Relaxed structures from a DFT study of the bcc W(110) / 3 atomic planes of N-terminated rock-salt TiN(111) / bcc W(110) junction

They can include metastable forms and reference structures, such as a clean host or a free molecule. Learned potentials proposed many of the starting structures, and made any amorphous part.

The stack (N18Ti9W98), relaxed in r2SCAN under constraints:
125
Lattice="5.2312 0 0 -2.4564 13.4973 0 0 0 37" pbc="T T F"
W 3.801 0.675 6.5
W 0.939 2.025 6.5
W 3.309 3.374 6.5
W 0.448 4.724 6.5
W 2.818 6.074 6.5
W -0.043 7.424 6.5
W 2.327 8.773 6.5
W -0.534 10.123 6.5
W 1.836 11.473 6.5
W -1.026 12.822 6.5
W 0 0 8.746
W 2.37 1.35 8.746
W -0.491 2.699 8.746
W 1.879 4.049 8.746
W -0.983 5.399 8.746
W 1.387 6.749 8.746
W -1.474 8.098 8.746
W 0.896 9.448 8.746
W -1.965 10.798 8.746
W 0.405 12.148 8.746
W 3.79 0.678 10.996
W 0.937 2.02 10.998
W 3.32 3.365 10.994
W 0.468 4.712 10.989
W 2.838 6.067 10.993
W -0.03 7.42 10.986
W 2.334 8.777 10.986
W -0.545 10.132 10.988
W 1.819 11.486 10.982
W -1.044 12.83 10.988
W 1.945 4.053 13.243
W -0.894 5.389 13.216
W 1.477 6.733 13.214
W -1.44 8.089 13.25
W 0.844 9.46 13.193
W 3.191 10.81 13.222
W 0.33 12.16 13.233
W 5.172 0.013 13.253
W 2.353 1.366 13.257
W -0.462 2.72 13.26
W 3.753 0.774 15.492
W 1.057 2.215 15.535
W 3.578 3.702 15.531
W 0.936 5.144 15.546
W 1.038 8.112 15.532
W 1.443 11.232 15.521
W -1.209 12.77 15.482
W 3.573 6.62 15.557
W -1.365 9.743 15.603
N 2.073 9.553 16.693
N -0.382 11.221 16.692
N 2.161 12.728 16.726
N 2.022 0.726 16.793
N 4.509 2.222 16.82
N -0.643 8.058 16.796
N 1.897 3.696 16.857
N -0.765 5.159 16.877
N 1.892 6.601 16.859
Ti 3.007 11.138 17.825
Ti 0.228 0.659 17.888
Ti 0.334 9.666 17.888
Ti 0.184 3.676 18.004
Ti 2.892 8.166 18.002
Ti 0.369 12.654 18.004
Ti 2.781 2.175 18.117
Ti 0.219 6.664 18.115
Ti 2.779 5.193 18.179
N -1.338 9.729 19.145
N 1.319 11.17 19.128
N -1.344 12.634 19.148
N 3.732 0.611 19.186
N 0.988 2.107 19.213
N 1.197 8.272 19.208
N 3.623 3.603 19.28
N 0.937 5.112 19.313
N 3.712 6.777 19.31
W 1.921 6.589 20.403
W 2.212 9.709 20.448
W 1.952 0.617 20.47
W 4.487 2.059 20.513
W 1.761 3.561 20.523
W -0.888 5.099 20.482
W -0.485 8.219 20.472
W -0.383 11.186 20.459
W 2.206 12.627 20.474
W 3.47 0.112 22.744
W 0.655 1.466 22.747
W 3.068 2.82 22.753
W 0.222 4.169 22.772
W 2.592 5.519 22.783
W -0.294 6.869 22.811
W 1.99 8.24 22.755
W -0.926 9.595 22.791
W 1.445 10.94 22.788
W -1.393 12.276 22.761
W 2.07 0.812 25.006
W 4.448 2.154 25.009
W 1.595 3.499 25.016
W 3.963 4.843 25.022
W 1.095 6.197 25.016
W 3.448 7.552 25.018
W 0.581 8.908 25.019
W 2.944 10.262 25.012
W 0.082 11.617 25.016
W 2.462 12.963 25.01
W 3.498 0.132 27.258
W 0.636 1.482 27.258
W 3.006 2.832 27.258
W 0.145 4.181 27.258
W 2.515 5.531 27.258
W -0.346 6.881 27.258
W 2.024 8.231 27.258
W -0.837 9.58 27.258
W 1.533 10.93 27.258
W -1.329 12.28 27.258
W 2.067 0.807 29.504
W 4.437 2.157 29.504
W 1.576 3.506 29.504
W 3.946 4.856 29.504
W 1.085 6.206 29.504
W 3.454 7.556 29.504
W 0.593 8.905 29.504
W 2.963 10.255 29.504
W 0.102 11.605 29.504
W 2.472 12.955 29.504

The stack (N18Ti9W98), relaxed in r2SCAN under constraints:
125
Lattice="5.2312 0 0 -2.4564 13.4973 0 0 0 37" pbc="T T F"
W 5.034 1.046 6.5
W 2.173 2.396 6.5
W 4.543 3.746 6.5
W 1.682 5.095 6.5
W 4.052 6.445 6.5
W 1.191 7.795 6.5
W 3.561 9.145 6.5
W 0.699 10.494 6.5
W 3.069 11.844 6.5
W 0.208 13.194 6.5
W 1.234 0.371 8.746
W 3.604 1.721 8.746
W 0.743 3.071 8.746
W 3.113 4.421 8.746
W 0.251 5.77 8.746
W 2.621 7.12 8.746
W -0.24 8.47 8.746
W 2.13 9.82 8.746
W -0.731 11.169 8.746
W 1.639 12.519 8.746
W 5.029 1.039 10.986
W 2.159 2.397 10.987
W 4.524 3.751 10.99
W 1.661 5.109 10.987
W 4.038 6.456 10.993
W 1.19 7.802 10.999
W -1.66 9.142 10.999
W 0.719 10.487 10.992
W -2.143 11.829 10.984
W 0.221 13.181 10.985
W 1.294 0.35 13.19
W 3.588 1.718 13.237
W 0.659 3.086 13.215
W 3.02 4.438 13.212
W 0.179 5.771 13.234
W -0.653 11.152 13.243
W 1.721 12.504 13.224
W 2.581 7.102 13.259
W -0.23 8.449 13.266
W 2.188 9.803 13.262
W 0.985 1.64 15.532
W 3.666 3.168 15.541
W 3.747 6.12 15.531
W 1.048 7.584 15.54
W 3.572 9.02 15.507
W 0.857 10.501 15.486
W -1.833 12.027 15.511
W 3.41 0.01 15.59
W 1.107 4.642 15.555
N 5.186 0.218 16.689
N 0.011 12.039 16.703
N 2.705 1.688 16.754
N 0.086 3.17 16.816
N 2.801 4.684 16.847
N 0.09 9.05 16.819
N 2.714 10.535 16.762
N 0.2 6.115 16.87
N 2.803 7.555 16.856
Ti 1.712 0.117 17.843
Ti 1.868 12.13 17.839
Ti 1.817 3.131 17.903
Ti 1.861 9.104 17.96
Ti -0.71 10.622 18.029
Ti 4.366 1.592 18.064
Ti -0.741 4.631 18.097
Ti 1.873 6.11 18.145
Ti -0.691 7.594 18.158
N 3.396 0.084 19.146
N -1.655 12.167 19.142
N 0.864 1.569 19.157
N 3.471 3.063 19.202
N -1.561 9.185 19.232
N 1.053 10.678 19.181
N 0.967 4.5 19.26
N 3.659 6.067 19.333
N 1.157 7.702 19.299
W 0.259 6.212 20.411
W 5.108 0.118 20.462
W 2.51 1.577 20.462
W -0.057 3.064 20.458
W 2.653 4.634 20.469
W 2.994 7.712 20.529
W 0.277 9.225 20.513
W 2.8 10.693 20.491
W 0.078 12.133 20.468
W -1.072 9.895 22.745
W 1.348 11.25 22.736
W 3.392 0.424 22.778
W 0.545 1.765 22.795
W 2.896 3.119 22.779
W -0.043 4.487 22.78
W 2.26 5.852 22.815
W -0.612 7.19 22.778
W 1.763 8.548 22.762
W -1.466 12.594 22.753
W 1.904 1.096 25.018
W 4.27 2.451 25.016
W 1.403 3.808 25.02
W 3.764 5.162 25.02
W 0.884 6.522 25.024
W 3.249 7.868 25.022
W 0.39 9.212 25.013
W 2.77 10.556 25.006
W -0.079 11.897 25.009
W 2.303 13.242 25.014
W 3.313 0.433 27.26
W 0.452 1.783 27.26
W 2.822 3.133 27.26
W -0.04 4.482 27.26
W 2.33 5.832 27.26
W -0.531 7.182 27.26
W 1.839 8.531 27.26
W -1.022 9.881 27.26
W 1.348 11.231 27.26
W -1.514 12.581 27.26
W 1.882 1.108 29.506
W 4.252 2.458 29.506
W 1.391 3.807 29.506
W 3.761 5.157 29.506
W 0.9 6.507 29.506
W 3.27 7.857 29.506
W 0.408 9.206 29.506
W 2.778 10.556 29.506
W -0.083 11.906 29.506
W 2.287 13.256 29.506

The stack (N18Ti9W97), relaxed in r2SCAN under constraints:
124
Lattice="5.2312 0 0 -2.4564 13.4973 0 0 0 37" pbc="T T F"
W 3.801 0.675 6.5
W 0.939 2.025 6.5
W 3.309 3.374 6.5
W 0.448 4.724 6.5
W 2.818 6.074 6.5
W -0.043 7.424 6.5
W 2.327 8.773 6.5
W -0.534 10.123 6.5
W 1.836 11.473 6.5
W -1.026 12.822 6.5
W 0 0 8.746
W 2.37 1.35 8.746
W -0.491 2.699 8.746
W 1.879 4.049 8.746
W -0.983 5.399 8.746
W 1.387 6.749 8.746
W -1.474 8.098 8.746
W 0.896 9.448 8.746
W -1.965 10.798 8.746
W 0.405 12.148 8.746
W 3.804 0.676 11.009
W 0.955 2.011 10.99
W 3.306 3.381 10.987
W 0.44 4.718 10.988
W 2.802 6.075 10.991
W -0.061 7.431 10.984
W 2.317 8.784 10.987
W -0.533 10.127 10.99
W 1.846 11.475 10.99
W -1.012 12.815 10.986
W 2.423 1.35 13.249
W -0.449 2.695 13.199
W 4.179 5.413 13.228
W 1.307 6.765 13.206
W 3.694 8.098 13.223
W 0.87 9.432 13.246
W 0.471 12.135 13.242
W -2.351 13.478 13.222
W 1.866 4.039 13.259
W -1.939 10.778 13.25
W 4.359 0.9 15.491
W 4.509 3.907 15.522
W 2.054 5.521 15.533
W -0.533 7.031 15.507
W 2.065 8.458 15.519
W -0.632 9.938 15.512
W 1.884 11.381 15.468
W -0.783 12.905 15.504
N 0.88 0.956 16.701
N 3.578 2.485 16.682
N 0.989 4.062 16.702
N 1.05 12.95 16.698
N 3.733 5.577 16.778
N 1.139 7.031 16.846
N -1.449 8.457 16.847
N 1.103 9.922 16.812
N -1.566 11.432 16.764
Ti 2.627 1.057 17.758
Ti 0.152 2.476 17.752
Ti 2.717 3.93 17.794
Ti 0.218 11.511 17.946
Ti 2.817 12.979 17.918
Ti 0.178 5.504 17.953
Ti 2.842 9.961 17.976
Ti 2.824 6.962 18.101
Ti 0.256 8.469 18.155
N 4.364 1.003 19.085
N 1.795 2.455 19.087
N 4.431 3.921 19.101
N -0.669 13.044 19.113
N 1.882 5.357 19.164
N -0.594 10.081 19.209
N 1.982 11.514 19.178
N -0.647 6.903 19.298
N 2.117 8.535 19.28
W 0.837 1 20.405
W 3.469 2.463 20.396
W 0.883 3.925 20.397
W 3.566 5.444 20.416
W 1.174 7.053 20.37
W 1.059 13.035 20.42
W -1.27 8.577 20.48
W 1.239 10.07 20.482
W -1.464 11.584 20.458
W 4.386 1.317 22.724
W 1.546 2.653 22.744
W 3.909 3.999 22.74
W 0.981 5.357 22.722
W 0.392 8.068 22.743
W 2.761 9.427 22.724
W -0.084 10.779 22.704
W 2.333 12.135 22.698
W -0.478 13.485 22.701
W 3.278 6.726 22.774
W 0.524 0.63 24.967
W 2.904 1.979 24.97
W 0.041 3.334 24.969
W 2.405 4.688 24.976
W -0.465 6.043 24.977
W 1.886 7.401 24.976
W -0.981 8.753 24.979
W 1.388 10.096 24.971
W -1.464 11.441 24.962
W 0.916 12.783 24.962
W 4.312 1.315 27.215
W 1.451 2.664 27.215
W 3.821 4.014 27.215
W 0.96 5.364 27.215
W 3.33 6.714 27.215
W 0.468 8.063 27.215
W 2.838 9.413 27.215
W -0.023 10.763 27.215
W 2.347 12.113 27.215
W -0.514 13.462 27.215
W 0.512 0.64 29.461
W 2.882 1.99 29.461
W 0.02 3.339 29.461
W 2.39 4.689 29.461
W -0.471 6.039 29.461
W 1.899 7.388 29.461
W -0.962 8.738 29.461
W 1.408 10.088 29.461
W -1.453 11.438 29.461
W 0.917 12.787 29.461

The stack (N18Ti9W98), relaxed in r2SCAN under constraints:
125
Lattice="5.2312 0 0 -2.4564 13.4973 0 0 0 37" pbc="T T F"
W 3.801 0.675 6.5
W 0.939 2.025 6.5
W 3.309 3.374 6.5
W 0.448 4.724 6.5
W 2.818 6.074 6.5
W -0.043 7.424 6.5
W 2.327 8.773 6.5
W -0.534 10.123 6.5
W 1.836 11.473 6.5
W -1.026 12.822 6.5
W 0 0 8.746
W 2.37 1.35 8.746
W -0.491 2.699 8.746
W 1.879 4.049 8.746
W -0.983 5.399 8.746
W 1.387 6.749 8.746
W -1.474 8.098 8.746
W 0.896 9.448 8.746
W -1.965 10.798 8.746
W 0.405 12.148 8.746
W 3.81 0.675 10.973
W 0.949 2.038 10.973
W 3.319 3.387 10.993
W 0.451 4.731 10.999
W 2.809 6.075 11.014
W -0.053 7.42 11.013
W 2.324 8.768 11.006
W -0.531 10.114 10.987
W 1.836 11.465 10.988
W -1.019 12.815 10.976
W 2.347 1.331 13.187
W 4.728 2.664 13.212
W -1.912 10.816 13.227
W 0.432 12.157 13.209
W -2.438 13.493 13.176
W 1.863 4.012 13.261
W 4.235 5.399 13.286
W 1.365 6.773 13.288
W -1.475 8.137 13.272
W 0.908 9.482 13.264
W 3.603 0.571 15.362
W 0.435 4.626 15.422
W 2.809 6.025 15.404
W 2.193 11.694 15.43
W 0.878 1.811 15.465
W 3.339 3.274 15.486
W 2.313 8.875 15.52
W -0.134 7.471 15.552
W -0.335 10.461 15.579
N 0.1 0.131 16.696
N 0.433 12.187 16.676
N 2.637 1.729 16.825
N 0.513 8.992 16.838
N 3.114 10.411 16.816
N 0.043 3.148 16.94
N 3.181 7.536 16.866
N 2.787 4.59 17.044
N 0.364 6.03 17.015
Ti -1.351 12.141 17.71
Ti 1.304 10.591 17.896
Ti 3.646 0.012 18.078
Ti 0.99 1.574 18.131
Ti 3.784 6.049 18.124
Ti 1.28 7.535 18.086
Ti -1.284 9.077 18.141
Ti 1.062 4.566 18.228
Ti 3.608 3.114 18.254
N 2.228 9.119 19.237
N -0.362 10.588 19.175
N 2.207 12.01 19.163
N -0.567 13.452 19.203
N 4.474 1.473 19.301
N -0.4 7.602 19.294
N 1.822 2.984 19.403
N 2.099 6.148 19.38
N -0.682 4.599 19.452
W 2.764 4.46 20.543
W 3.129 7.598 20.548
W 0.56 9.083 20.525
W 3.175 10.552 20.51
W 0.47 12.014 20.495
W -2.259 13.445 20.527
W 2.702 1.419 20.552
W 0.041 2.925 20.59
W 0.382 6.026 20.562
W 4.037 0.729 22.801
W 1.199 2.072 22.836
W -0.419 10.199 22.82
W 1.979 11.528 22.79
W -0.835 12.873 22.784
W 3.574 3.427 22.86
W 0.696 4.769 22.896
W 2.995 6.142 22.855
W 0.067 7.508 22.852
W 2.429 8.865 22.852
W 0.199 0.061 25.065
W 2.579 1.402 25.078
W -0.282 2.747 25.091
W 2.082 4.098 25.093
W -0.797 5.461 25.09
W 1.566 6.821 25.088
W -1.3 8.177 25.08
W 1.064 9.531 25.078
W -1.789 10.877 25.07
W 0.593 12.22 25.062
W 3.99 0.743 27.324
W 1.129 2.092 27.324
W 3.499 3.442 27.324
W 0.638 4.792 27.324
W 3.008 6.142 27.324
W 0.146 7.491 27.324
W 2.516 8.841 27.324
W -0.345 10.191 27.324
W 2.025 11.541 27.324
W -0.836 12.89 27.324
W 0.19 0.068 29.57
W 2.56 1.418 29.57
W -0.302 2.767 29.57
W 2.068 4.117 29.57
W -0.793 5.467 29.57
W 1.577 6.817 29.57
W -1.284 8.166 29.57
W 1.086 9.516 29.57
W -1.776 10.866 29.57
W 0.594 12.215 29.57

The stack (N18Ti9W99), relaxed in r2SCAN under constraints:
126
Lattice="5.2312 0 0 -2.4564 13.4973 0 0 0 37" pbc="T T F"
W 3.801 0.675 6.5
W 0.939 2.025 6.5
W 3.309 3.374 6.5
W 0.448 4.724 6.5
W 2.818 6.074 6.5
W -0.043 7.424 6.5
W 2.327 8.773 6.5
W -0.534 10.123 6.5
W 1.836 11.473 6.5
W -1.026 12.822 6.5
W 0 0 8.746
W 2.37 1.35 8.746
W -0.491 2.699 8.746
W 1.879 4.049 8.746
W -0.983 5.399 8.746
W 1.387 6.749 8.746
W -1.474 8.098 8.746
W 0.896 9.448 8.746
W -1.965 10.798 8.746
W 0.405 12.148 8.746
W 3.8 0.681 10.974
W 0.945 2.036 10.984
W 3.322 3.385 10.99
W 0.465 4.731 11.002
W 2.839 6.078 11.009
W -0.031 7.421 11.008
W 2.319 8.762 11.008
W -0.55 10.102 10.999
W 1.822 11.457 10.984
W -1.032 12.818 10.971
W 2.343 1.361 13.189
W -0.485 2.705 13.241
W 3.237 10.802 13.235
W 0.372 12.137 13.182
W 2.74 13.487 13.172
W 1.905 4.04 13.263
W -0.95 5.369 13.262
W 1.408 6.714 13.278
W -1.47 8.087 13.274
W 0.878 9.467 13.285
W 3.745 0.626 15.355
W -0.006 7.392 15.441
W 2.355 8.695 15.426
W -1.075 12.764 15.389
W 0.9 1.92 15.504
W 2.927 6.032 15.542
W 3.324 3.285 15.552
W 0.534 4.65 15.568
W -0.647 10.061 15.554
W 1.704 11.467 15.558
N 0.098 0.354 16.774
N 2.578 1.739 16.858
N -0.181 3.157 16.934
N 2.564 10.232 16.95
N -0.074 11.679 16.867
N 2.325 4.576 16.969
N -0.288 5.981 17.044
N 2.42 7.399 17.135
N -0.103 8.825 17.112
Ti 0.934 13.327 17.813
Ti -1.856 11.96 17.925
Ti 3.339 8.921 18.229
Ti 0.786 10.408 18.194
Ti 0.759 1.467 18.281
Ti 3.358 2.958 18.308
Ti 0.653 4.516 18.323
Ti 3.258 5.994 18.339
Ti 0.673 7.439 18.303
N -0.762 13.403 19.236
N 4.216 1.366 19.315
N -0.925 10.535 19.348
N 1.786 11.993 19.264
N 1.586 2.937 19.414
N 4.14 4.417 19.482
N 1.487 5.93 19.54
N -1.081 7.485 19.536
N 1.631 9.002 19.469
W 2.51 1.373 20.62
W 2.654 10.472 20.609
W 0.118 11.953 20.572
W 2.734 13.411 20.582
W -0.185 2.847 20.664
W 2.361 4.376 20.704
W -0.32 5.884 20.716
W 2.38 7.396 20.674
W -0.081 8.932 20.654
W 4.089 0.965 22.906
W 1.278 2.314 22.917
W 3.688 3.66 22.937
W 2.077 11.797 22.943
W -0.771 13.131 22.924
W 0.85 5.011 22.963
W 3.228 6.366 22.986
W 0.35 7.717 23.005
W 2.664 9.085 22.976
W -0.271 10.453 22.951
W 0.321 0.313 25.181
W 2.702 1.653 25.183
W -0.15 2.996 25.189
W 2.23 4.34 25.201
W -0.63 5.686 25.21
W 1.733 7.037 25.209
W -1.142 8.399 25.203
W 1.219 9.76 25.199
W -1.646 11.115 25.19
W 0.722 12.465 25.184
W 4.134 0.977 27.439
W 1.273 2.327 27.439
W 3.643 3.677 27.439
W 0.782 5.027 27.439
W 3.152 6.376 27.439
W 0.29 7.726 27.439
W 2.66 9.076 27.439
W -0.201 10.425 27.439
W 2.169 11.775 27.439
W -0.692 13.125 27.439
W 0.334 0.302 29.685
W 2.704 1.652 29.685
W -0.158 3.002 29.685
W 2.212 4.352 29.685
W -0.649 5.701 29.685
W 1.721 7.051 29.685
W -1.14 8.401 29.685
W 1.23 9.751 29.685
W -1.632 11.1 29.685
W 0.738 12.45 29.685

One of the parted halves (N18Ti9W49), relaxed in r2SCAN with the first 20 atoms held:
76
Lattice="5.2312 0 0 -2.4564 13.4973 0 0 0 37" pbc="T T F"
W 5.034 1.046 6.5
W 2.173 2.396 6.5
W 4.543 3.746 6.5
W 1.682 5.095 6.5
W 4.052 6.445 6.5
W 1.191 7.795 6.5
W 3.561 9.145 6.5
W 0.699 10.494 6.5
W 3.069 11.844 6.5
W 0.208 13.194 6.5
W 1.234 0.371 8.746
W 3.604 1.721 8.746
W 0.743 3.071 8.746
W 3.113 4.421 8.746
W 0.251 5.77 8.746
W 2.621 7.12 8.746
W -0.24 8.47 8.746
W 2.13 9.82 8.746
W -0.731 11.169 8.746
W 1.639 12.519 8.746
W -0.178 1.03 10.98
W 2.176 2.393 10.964
W 4.53 3.752 10.979
W 1.651 5.102 10.99
W 4.019 6.458 10.996
W 1.172 7.801 11.009
W 3.562 9.142 11.016
W 0.72 10.483 11.012
W -2.127 11.825 11.001
W 0.24 13.167 10.985
W 1.324 0.385 13.201
W 3.649 1.727 13.178
W 0.713 3.061 13.224
W 3.024 4.397 13.21
W 0.131 5.745 13.228
W 1.738 12.524 13.234
W 2.517 7.088 13.255
W -0.292 8.448 13.288
W 2.139 9.801 13.297
W -0.666 11.164 13.274
W 0.698 1.475 15.545
W 3.622 3.05 15.539
W 1.138 4.776 15.49
W 3.651 6.191 15.516
W 0.986 7.602 15.533
W 3.514 9.06 15.539
W 0.787 10.517 15.518
W -1.915 11.97 15.477
W 0.687 13.477 15.462
N 2.497 1.687 16.603
N 0.086 3.249 16.635
N 4.94 0.077 16.663
N 2.773 4.642 16.724
N -0.135 12.04 16.736
N 0.114 6.12 16.776
N 2.683 7.599 16.815
N -0.002 9.059 16.808
N 2.532 10.535 16.783
Ti 1.692 3.066 18.224
Ti 1.614 0.001 18.284
Ti 4.247 1.517 18.274
Ti 4.364 4.57 18.275
Ti 1.779 6.077 18.318
Ti -0.825 7.564 18.335
Ti 1.79 9.052 18.342
Ti -0.837 10.534 18.324
Ti 1.767 12.017 18.287
N 0.77 1.565 18.934
N 3.333 0.05 19.012
N 3.446 3.058 18.963
N 0.893 4.558 19.015
N 3.528 6.057 19.063
N 0.911 7.561 19.094
N 3.517 9.063 19.098
N 0.881 10.565 19.079
N -1.752 12.057 19.05

One of the parted halves (W50), relaxed in r2SCAN with the first 20 atoms held:
50
Lattice="5.2312 0 0 -2.4564 13.4973 0 0 0 37" pbc="T T F"
W 3.313 0.433 27.26
W 0.452 1.783 27.26
W 2.822 3.133 27.26
W -0.04 4.482 27.26
W 2.33 5.832 27.26
W -0.531 7.182 27.26
W 1.839 8.531 27.26
W -1.022 9.881 27.26
W 1.348 11.231 27.26
W -1.514 12.581 27.26
W 1.882 1.108 29.506
W 4.252 2.458 29.506
W 1.391 3.807 29.506
W 3.761 5.157 29.506
W 0.9 6.507 29.506
W 3.27 7.857 29.506
W 0.408 9.206 29.506
W 2.778 10.556 29.506
W -0.083 11.906 29.506
W 2.287 13.256 29.506
W 1.88 1.108 20.598
W 4.251 2.458 20.599
W 1.39 3.808 20.598
W 3.76 5.157 20.598
W 0.899 6.508 20.598
W 3.269 7.857 20.598
W 0.407 9.208 20.598
W 2.777 10.556 20.598
W -0.085 11.906 20.598
W 2.285 13.255 20.599
W 3.312 0.433 22.764
W 0.451 1.783 22.764
W 2.821 3.133 22.764
W -0.04 4.483 22.764
W 2.329 5.832 22.764
W -0.532 7.182 22.764
W 1.838 8.532 22.764
W -1.023 9.882 22.764
W 1.347 11.231 22.764
W -1.515 12.581 22.764
W 1.882 1.108 25.014
W 4.252 2.458 25.014
W 1.39 3.808 25.014
W 3.76 5.158 25.014
W 0.899 6.507 25.014
W 3.269 7.857 25.014
W 0.408 9.206 25.014
W 2.778 10.556 25.014
W -0.083 11.906 25.014
W 2.287 13.256 25.014
